Relaxed structures: Ia-3 Ho2O3(110) on Fd-3m Si(110)

1 cell of Ho2O3(110) on 4 of Si(110), with [1-11] along [1-1-1]; the film is strained by +3.5% and +3.5% in the plane and −2.7% along its normal. The learned potential PET-MAD placed the film on the substrate, for up to three pairs of terminations. DFT then relaxed up to 6 Å on each side of the interface, with the rest of the substrate held and the rest of the film rigid, and the same atoms of each slab alone.

The interface (8 H, 40 Ho, 60 O and 96 Si atoms), relaxed in r2SCAN+rVV10:
204
Lattice="7.6806 5.431 0 -7.6806 5.431 0 0 0 56" pbc="T T F"
H 0.008 2.223 7.582
H -5.749 4.58 7.582
H -1.909 4.58 7.582
H 1.932 4.58 7.582
H 5.772 4.58 7.582
H -3.832 7.654 7.582
H 0.008 7.654 7.582
H 3.848 7.654 7.582
Si 0.008 1.355 8.799
Si -5.753 5.451 8.798
Si -1.913 5.451 8.798
Si 1.927 5.451 8.798
Si 5.768 5.451 8.798
Si -3.832 6.786 8.799
Si 0.008 6.786 8.799
Si 3.849 6.786 8.799
Si -3.834 2.723 10.698
Si 0.006 2.723 10.698
Si 3.846 2.723 10.698
Si -5.754 4.077 10.697
Si -1.914 4.077 10.697
Si 1.927 4.077 10.697
Si 5.767 4.077 10.697
Si 0.006 8.154 10.698
Si 0.004 1.359 12.611
Si -5.758 5.435 12.612
Si -1.918 5.435 12.612
Si 1.922 5.435 12.612
Si 5.763 5.435 12.612
Si -3.836 6.79 12.611
Si 0.004 6.79 12.611
Si 3.844 6.79 12.611
Si -3.84 2.716 14.525
Si 0 2.716 14.525
Si 3.84 2.715 14.525
Si -5.76 4.073 14.525
Si -1.92 4.073 14.525
Si 1.92 4.073 14.525
Si 5.76 4.073 14.525
Si 0 8.146 14.525
Si 0 1.358 16.445
Si -5.76 5.431 16.445
Si -1.92 5.431 16.445
Si 1.92 5.431 16.445
Si 5.76 5.431 16.445
Si -3.84 6.789 16.445
Si 0 6.789 16.445
Si 3.84 6.789 16.445
Si -3.84 2.715 18.366
Si 0 2.716 18.366
Si 3.84 2.716 18.366
Si -5.76 4.073 18.366
Si -1.92 4.073 18.366
Si 1.92 4.073 18.366
Si 5.76 4.073 18.366
Si 0 8.146 18.366
Si 0 1.358 20.286
Si -5.76 5.431 20.286
Si -1.92 5.431 20.286
Si 1.92 5.431 20.286
Si 5.76 5.431 20.286
Si -3.84 6.789 20.286
Si 0 6.789 20.286
Si 3.84 6.789 20.286
Si -3.84 2.715 22.206
Si 0 2.716 22.206
Si 3.84 2.715 22.206
Si -5.76 4.073 22.206
Si -1.92 4.073 22.206
Si 1.92 4.073 22.206
Si 5.76 4.073 22.206
Si 0 8.146 22.206
Si 0 1.358 24.126
Si -5.76 5.431 24.126
Si -1.92 5.431 24.126
Si 1.92 5.431 24.126
Si 5.76 5.431 24.126
Si -3.84 6.789 24.126
Si 0 6.789 24.126
Si 3.84 6.789 24.126
Si -3.84 2.722 26.029
Si 0.001 2.709 26.045
Si 3.839 2.745 26.008
Si 0.003 8.159 26.009
Si -5.77 4.087 26.078
Si -1.92 4.067 26.053
Si 1.918 4.078 26.071
Si 5.775 4.091 26.097
Si -1.947 5.478 27.944
Si -3.879 6.794 27.872
Si 0.011 6.767 27.87
Si 3.879 6.754 27.908
Si -0.01 1.43 28.015
Si -5.79 5.444 28.037
Si 1.941 5.435 28.022
Si 5.8 5.412 28.102
Si -1.991 4.112 29.843
Si -3.856 8.004 29.836
Si 0.035 7.953 29.846
Si 3.882 8.08 29.81
Si 1.924 9.313 29.847
Si -0.04 2.792 29.945
Si 1.98 4.012 29.925
Si -1.908 9.234 29.924
O -5.754 4.55 31.418
O -2.111 4.946 31.376
O 5.747 4.418 31.537
O 2.064 4.825 31.511
Ho -0.027 0.425 31.739
Ho -0.03 5.725 31.733
Ho 4.132 6.025 31.724
Ho -4.2 6.137 32.004
O 1.589 1.578 32.416
O -1.722 1.444 32.522
O 0.03 7.317 33.195
Ho -2.207 3.35 33.29
O 3.43 7.237 33.315
Ho 1.877 3.331 33.512
O -3.705 7.813 33.465
Ho 1.835 8.78 33.481
O -0.198 4.461 33.573
Ho -1.685 8.764 33.707
O -3.988 4.767 33.778
O 0.105 10.171 33.761
Ho 0.206 6.112 35.126
O 1.605 1.877 35.215
O -1.983 2.338 35.201
O 2.155 4.823 35.279
O 5.35 4.815 35.33
Ho -3.93 6.503 35.341
Ho 3.753 6.441 35.364
Ho -0.373 0.703 35.477
O -1.738 7.314 35.472
O 1.742 7.736 35.478
O -3.831 4.834 36.818
Ho 1.549 3.39 36.91
O -0.283 4.894 36.899
O 0.057 9.915 37.033
Ho -2.022 3.425 37.129
Ho -2.02 8.854 37.129
O -4.103 7.795 37.228
Ho 2.088 8.889 37.349
O -0.216 2.015 37.441
O 3.919 7.386 37.359
Ho -3.68 6.136 38.72
O 1.895 4.547 38.768
O 5.408 4.978 38.765
Ho -0.107 0.337 38.937
Ho -0.105 5.813 38.934
O -1.692 7.442 38.885
O 1.486 7.445 38.985
O -2.098 4.548 39.103
O -5.614 4.981 39.105
Ho 3.472 6.133 39.15
O 0.009 2.015 40.429
O -4.121 7.388 40.512
Ho -2.288 8.883 40.522
O 3.897 7.798 40.642
Ho 1.821 3.424 40.741
Ho 1.818 8.857 40.742
O -0.263 9.915 40.842
Ho -1.752 3.397 40.959
O 0.08 4.891 40.97
O 3.63 4.834 41.052
Ho 0.165 0.718 42.332
O 1.568 7.301 42.377
O -1.946 7.729 42.38
O -5.53 4.835 42.499
Ho -3.939 6.466 42.549
Ho 3.745 6.514 42.545
O -2.35 4.834 42.598
O -1.771 1.871 42.717
O 1.742 2.302 42.715
Ho -0.365 6.142 42.762
O 3.822 4.838 44.062
O -0.275 10.335 44.147
Ho 1.543 8.834 44.161
O 0.061 4.485 44.306
Ho -2.016 3.432 44.373
Ho -2.016 8.851 44.358
O 3.576 7.81 44.451
Ho 2.108 3.458 44.571
O -3.765 7.383 44.63
O -0.215 7.424 44.701
O -5.786 4.593 46.03
Ho 3.998 6.197 46.012
O -1.72 2.011 46.109
O -2.277 4.971 46.084
Ho -0.113 0.407 46.238
O 1.53 2.04 46.328
O 5.599 4.543 46.332
Ho -0.114 5.751 46.327
O 2.069 4.956 46.41
Ho -4.152 6.218 46.608
O -0.046 7.494 47.685
O 3.532 7.475 47.706
Ho -2.377 3.503 47.754
Ho 1.823 3.455 47.894
Ho 1.854 8.941 47.912
O -0.241 4.126 48.038
O -3.768 8.022 47.988
Ho -1.636 8.832 48.076
O -0.006 10.287 48.219
O -4.076 4.781 48.284

The strained slab of Ia-3 Ho2O3(110) alone (40 Ho and 60 O atoms), relaxed in r2SCAN+rVV10:
100
Lattice="7.6806 5.431 0 -7.6806 5.431 0 0 0 30.24" pbc="T T F"
O -5.887 4.513 6.809
O -2.211 5.217 6.914
Ho 4.126 6.031 6.936
O -1.754 1.878 6.981
Ho -0.055 0.335 7.112
O 2.071 5.101 7.095
Ho -0.094 5.686 7.112
O 5.584 4.564 7.181
O 1.49 1.813 7.259
Ho -4.293 5.996 7.26
Ho -2.259 3.427 8.411
O -0.002 7.387 8.363
O 3.591 7.356 8.525
Ho 1.913 3.395 8.636
O -3.758 7.754 8.659
Ho 1.81 8.807 8.689
O -0.208 4.463 8.821
O -4.117 4.802 9.045
Ho -1.762 8.777 8.96
O 0.084 10.253 9.049
O 1.594 1.877 10.4
O -1.931 2.328 10.36
Ho 0.214 6.119 10.374
O 2.163 4.837 10.514
O 5.33 4.825 10.597
Ho -3.945 6.515 10.565
Ho 3.759 6.464 10.575
O -1.743 7.286 10.73
O 1.743 7.712 10.716
Ho -0.356 0.728 10.773
O -3.814 4.832 12.041
Ho 1.566 3.389 12.133
O -0.266 4.892 12.122
O 0.074 9.913 12.256
Ho -2.005 3.423 12.352
Ho -2.003 8.852 12.353
O -4.086 7.793 12.451
O 3.936 7.385 12.582
Ho 2.105 8.887 12.572
O -0.2 2.013 12.664
Ho -3.663 6.135 13.943
O 1.911 4.545 13.991
O 5.425 4.976 13.988
O -1.675 7.441 14.108
Ho -0.09 0.335 14.16
Ho -0.088 5.811 14.157
O 1.503 7.443 14.208
O -2.081 4.546 14.326
O -5.597 4.979 14.328
Ho 3.489 6.131 14.373
O 0.026 2.013 15.653
O -4.104 7.386 15.736
Ho -2.271 8.881 15.745
O 3.914 7.796 15.865
Ho 1.838 3.422 15.964
Ho 1.835 8.855 15.965
O -0.246 9.913 16.065
Ho -1.735 3.395 16.182
O 0.097 4.889 16.194
O 3.647 4.832 16.275
Ho 0.182 0.716 17.555
O 1.585 7.299 17.6
O -1.929 7.727 17.603
O -5.513 4.833 17.722
O -2.333 4.832 17.821
Ho -3.922 6.464 17.772
Ho 3.762 6.512 17.768
O -1.754 1.869 17.94
O 1.759 2.3 17.938
Ho -0.348 6.14 17.985
O 3.839 4.836 19.285
Ho 1.559 8.832 19.385
O -0.258 10.333 19.369
O 0.078 4.483 19.529
Ho -1.999 3.43 19.596
Ho -1.999 8.85 19.581
O 3.593 7.808 19.674
Ho 2.125 3.456 19.794
O -3.748 7.381 19.853
O -0.198 7.422 19.924
Ho 4.015 6.195 21.235
O -1.703 2.009 21.332
O -5.77 4.592 21.253
O -2.26 4.969 21.307
Ho -0.096 0.405 21.461
Ho -0.097 5.75 21.55
O 1.547 2.038 21.552
O 5.616 4.541 21.555
O 2.086 4.954 21.633
Ho -4.135 6.216 21.831
O -0.03 7.492 22.908
O 3.549 7.473 22.929
Ho -2.36 3.501 22.977
Ho 1.839 3.453 23.118
Ho 1.871 8.939 23.135
O -3.751 8.02 23.211
O -0.224 4.124 23.261
Ho -1.619 8.83 23.299
O 0.011 10.285 23.442
O -4.059 4.779 23.508

The interface (8 H, 40 Ho, 60 O and 96 Si atoms), relaxed in r2SCAN+rVV10:
204
Lattice="7.6806 5.431 0 -7.6806 5.431 0 0 0 56" pbc="T T F"
H 0.008 2.223 7.562
H -5.749 4.58 7.562
H -1.909 4.58 7.562
H 1.932 4.58 7.562
H 5.772 4.58 7.562
H -3.832 7.654 7.562
H 0.008 7.654 7.562
H 3.848 7.654 7.562
Si 0.008 1.355 8.778
Si -5.753 5.451 8.777
Si -1.913 5.451 8.777
Si 1.927 5.451 8.777
Si 5.768 5.451 8.777
Si -3.832 6.786 8.778
Si 0.008 6.786 8.778
Si 3.849 6.786 8.778
Si -3.834 2.723 10.678
Si 0.006 2.723 10.678
Si 3.846 2.723 10.678
Si -5.754 4.077 10.676
Si -1.914 4.077 10.676
Si 1.927 4.077 10.676
Si 5.767 4.077 10.676
Si 0.006 8.154 10.678
Si 0.004 1.359 12.59
Si -5.758 5.435 12.591
Si -1.918 5.435 12.591
Si 1.922 5.435 12.591
Si 5.763 5.435 12.591
Si -3.836 6.79 12.59
Si 0.004 6.79 12.59
Si 3.844 6.79 12.59
Si -3.84 2.716 14.505
Si 0 2.716 14.505
Si 3.84 2.715 14.505
Si -5.76 4.073 14.505
Si -1.92 4.073 14.505
Si 1.92 4.073 14.505
Si 5.76 4.073 14.505
Si 0 8.146 14.505
Si 0 1.358 16.425
Si -5.76 5.431 16.425
Si -1.92 5.431 16.425
Si 1.92 5.431 16.425
Si 5.76 5.431 16.425
Si -3.84 6.789 16.425
Si 0 6.789 16.425
Si 3.84 6.789 16.425
Si -3.84 2.715 18.345
Si 0 2.716 18.345
Si 3.84 2.716 18.345
Si -5.76 4.073 18.345
Si -1.92 4.073 18.345
Si 1.92 4.073 18.345
Si 5.76 4.073 18.345
Si 0 8.146 18.345
Si 0 1.358 20.265
Si -5.76 5.431 20.265
Si -1.92 5.431 20.265
Si 1.92 5.431 20.265
Si 5.76 5.431 20.265
Si -3.84 6.789 20.265
Si 0 6.789 20.265
Si 3.84 6.789 20.265
Si -3.84 2.715 22.185
Si 0 2.716 22.185
Si 3.84 2.715 22.185
Si -5.76 4.073 22.185
Si -1.92 4.073 22.185
Si 1.92 4.073 22.185
Si 5.76 4.073 22.185
Si 0 8.146 22.185
Si 0 1.358 24.105
Si -5.76 5.431 24.105
Si -1.92 5.431 24.105
Si 1.92 5.431 24.105
Si 5.76 5.431 24.105
Si -3.84 6.789 24.105
Si 0 6.789 24.105
Si 3.84 6.789 24.105
Si -1.905 4.058 25.997
Si 1.924 4.059 25.998
Si 5.738 4.077 26.021
Si -0.027 8.151 26.035
Si 1.912 9.482 26.018
Si -3.831 2.723 26.05
Si 0.017 2.695 26.053
Si -3.849 8.118 26.074
Si -1.939 5.397 27.918
Si 5.767 5.421 27.948
Si 1.909 5.464 27.86
Si -0.019 6.787 27.941
Si 0.012 1.332 28
Si -5.75 5.381 27.991
Si 3.839 6.783 27.963
Si -3.841 6.778 28.061
Si 1.836 9.133 29.638
Si 0.092 2.841 29.829
Si -1.916 3.981 29.761
Si 1.935 4.259 29.821
Si 3.817 2.924 29.869
Si 5.771 4.168 29.909
Si -0.154 8.017 29.99
Si 3.877 8.083 30.021
O 0.17 2.107 31.353
O -3.931 7.623 31.408
O 3.921 7.244 31.487
Ho -2.115 6.161 31.72
Ho -5.687 6.138 31.897
Ho 1.664 6.283 31.919
Ho 6.121 6.169 32.063
O -3.863 5.022 32.367
O -0.23 5.352 32.376
O 0.255 10.477 32.404
Ho 0.264 3.547 33.394
O -1.919 7.427 33.483
O 1.724 7.841 33.483
Ho -3.821 3.193 33.57
Ho 3.866 3.231 33.578
O 2.253 4.883 33.552
O 1.921 1.948 33.7
O -1.671 2.327 33.684
O 5.425 4.846 33.712
Ho -0.264 8.967 33.838
O -3.715 4.802 35.147
O -0.151 4.72 35.223
Ho 1.673 6.278 35.229
Ho -1.911 6.226 35.414
Ho 5.777 6.249 35.439
O 0.17 10.626 35.38
O 3.714 7.315 35.505
Ho -5.469 6.208 35.635
O -3.672 7.723 35.626
O -0.096 7.633 35.732
Ho -3.554 3.532 37.019
O 5.53 4.684 37.064
O 2.016 5.112 37.066
O -1.568 2.218 37.185
Ho 0.022 3.849 37.236
Ho 0.026 9.328 37.232
O 1.612 2.217 37.285
Ho 3.596 3.525 37.449
O -5.49 4.685 37.403
O -1.977 5.116 37.402
O 0.13 7.648 38.728
Ho 5.511 6.205 38.82
O 3.679 7.708 38.809
O -3.662 7.298 38.943
Ho -5.739 6.237 39.04
Ho 1.939 6.239 39.04
O -0.142 10.609 39.139
O 0.2 4.769 39.27
Ho -1.631 6.272 39.26
O 3.745 4.829 39.351
Ho 0.282 8.951 40.63
O -1.825 1.93 40.679
O 1.689 2.361 40.675
Ho -3.824 3.196 40.844
Ho 3.854 3.151 40.847
O -5.411 4.825 40.795
O -2.233 4.828 40.896
O 1.863 7.362 41.014
O -1.652 7.795 41.015
Ho -0.247 3.516 41.061
O 3.97 4.829 42.34
Ho -6.007 6.266 42.432
O -0.159 10.203 42.423
O 0.178 5.181 42.552
Ho -1.901 6.24 42.652
Ho 5.782 6.238 42.651
O -3.982 7.298 42.752
Ho 2.21 6.211 42.87
O 4.042 7.705 42.881
O -0.089 2.217 42.962
Ho 4.126 3.545 44.265
O -2.159 4.671 44.303
O -5.645 5.101 44.319
O -1.557 7.645 44.427
Ho 0.043 3.889 44.475
O 1.616 7.651 44.533
Ho 0.019 9.283 44.463
O 2.181 4.699 44.635
Ho -4.103 3.502 44.667
O 5.708 5.154 44.677
O 0.189 2.192 46.017
O -3.983 7.658 46.017
Ho -2.136 6.17 46.1
O 3.986 7.277 46.249
O -0.146 5.136 46.399
Ho -5.72 6.197 46.377
Ho 1.878 6.209 46.424
O 0.192 10.151 46.544
O -3.9 4.775 46.695
Ho 6.028 6.238 46.664
Ho 0.38 3.388 47.845
O 2.279 4.645 47.849
O -1.815 7.35 47.92
Ho -3.813 3.084 47.989
Ho 3.832 3.154 47.993
O 1.711 7.912 48.017
O 5.538 4.691 48.125
O -1.7 2.602 48.202
Ho -0.346 8.829 48.167
O 1.971 1.885 48.274

The strained slab of Ia-3 Ho2O3(110) alone (40 Ho and 60 O atoms), relaxed in r2SCAN+rVV10:
100
Lattice="7.6806 5.431 0 -7.6806 5.431 0 0 0 30.24" pbc="T T F"
O 0.148 2.218 6.81
O -3.941 7.708 6.879
Ho -2.312 6.266 7.035
O -0.174 5.457 7.144
O 3.99 6.98 7.086
Ho 1.927 6.312 7.215
Ho -5.797 6.389 7.2
O -3.885 4.94 7.435
Ho 6.129 6.38 7.358
O 0.219 10.366 7.407
Ho 0.219 3.657 8.473
Ho -3.829 3.17 8.747
O -1.876 7.423 8.741
O 1.671 7.818 8.655
Ho 3.858 3.271 8.838
O 2.211 4.905 8.756
O 1.851 2.047 9.046
O -1.657 2.409 8.988
O 5.466 4.872 8.956
Ho -0.272 9.065 9.058
O -0.177 4.827 10.423
O -3.723 4.863 10.353
Ho 1.62 6.325 10.48
O 0.167 10.675 10.59
Ho -1.925 6.282 10.693
Ho 5.753 6.298 10.68
O 3.679 7.357 10.738
Ho -5.474 6.267 10.888
O -3.666 7.759 10.897
O -0.084 7.704 10.974
Ho -3.573 3.583 12.254
O 5.511 4.736 12.299
O 1.997 5.163 12.301
O -1.587 2.269 12.42
O 1.593 2.268 12.519
Ho 0.003 3.9 12.47
Ho 0.007 9.379 12.466
O -5.509 4.736 12.638
O -1.996 5.167 12.636
Ho 3.577 3.576 12.683
O 0.111 7.699 13.963
O 3.66 7.759 14.044
Ho 5.492 6.256 14.055
O -3.681 7.349 14.178
Ho -5.759 6.288 14.274
Ho 1.92 6.29 14.274
O -0.161 10.66 14.373
O 0.18 4.821 14.504
Ho -1.65 6.323 14.494
O 3.726 4.88 14.586
O -1.844 1.981 15.913
O 1.67 2.412 15.91
Ho 0.263 9.002 15.865
O -5.43 4.876 16.03
Ho -3.843 3.247 16.079
Ho 3.835 3.202 16.082
O -2.253 4.879 16.13
O 1.844 7.413 16.248
O -1.671 7.846 16.25
Ho -0.266 3.567 16.295
O 3.951 4.88 17.574
Ho -6.026 6.317 17.667
O -0.179 10.254 17.657
O 0.159 5.232 17.787
Ho -1.92 6.292 17.887
Ho 5.763 6.289 17.886
O -4.001 7.349 17.987
Ho 2.191 6.262 18.104
O 4.022 7.756 18.115
O -0.108 2.268 18.197
Ho 4.106 3.596 19.5
O -2.179 4.722 19.538
O -5.664 5.152 19.554
Ho 0.024 3.94 19.71
O -1.576 7.696 19.662
Ho -0.001 9.334 19.697
O 1.597 7.702 19.767
Ho -4.122 3.553 19.901
O 2.162 4.75 19.87
O 5.689 5.205 19.912
O 0.17 2.243 21.252
Ho -2.155 6.221 21.335
O -4.003 7.709 21.251
O 3.967 7.328 21.484
O -0.165 5.187 21.633
Ho -5.739 6.248 21.611
Ho 1.859 6.26 21.659
O 0.173 10.202 21.778
O -3.919 4.826 21.929
Ho 6.008 6.289 21.898
Ho 0.36 3.439 23.08
O 2.26 4.696 23.083
Ho -3.832 3.135 23.224
Ho 3.813 3.205 23.227
O -1.834 7.401 23.154
O 1.691 7.963 23.252
O -1.72 2.653 23.436
O 5.519 4.742 23.359
Ho -0.365 8.88 23.402
O 1.952 1.936 23.509
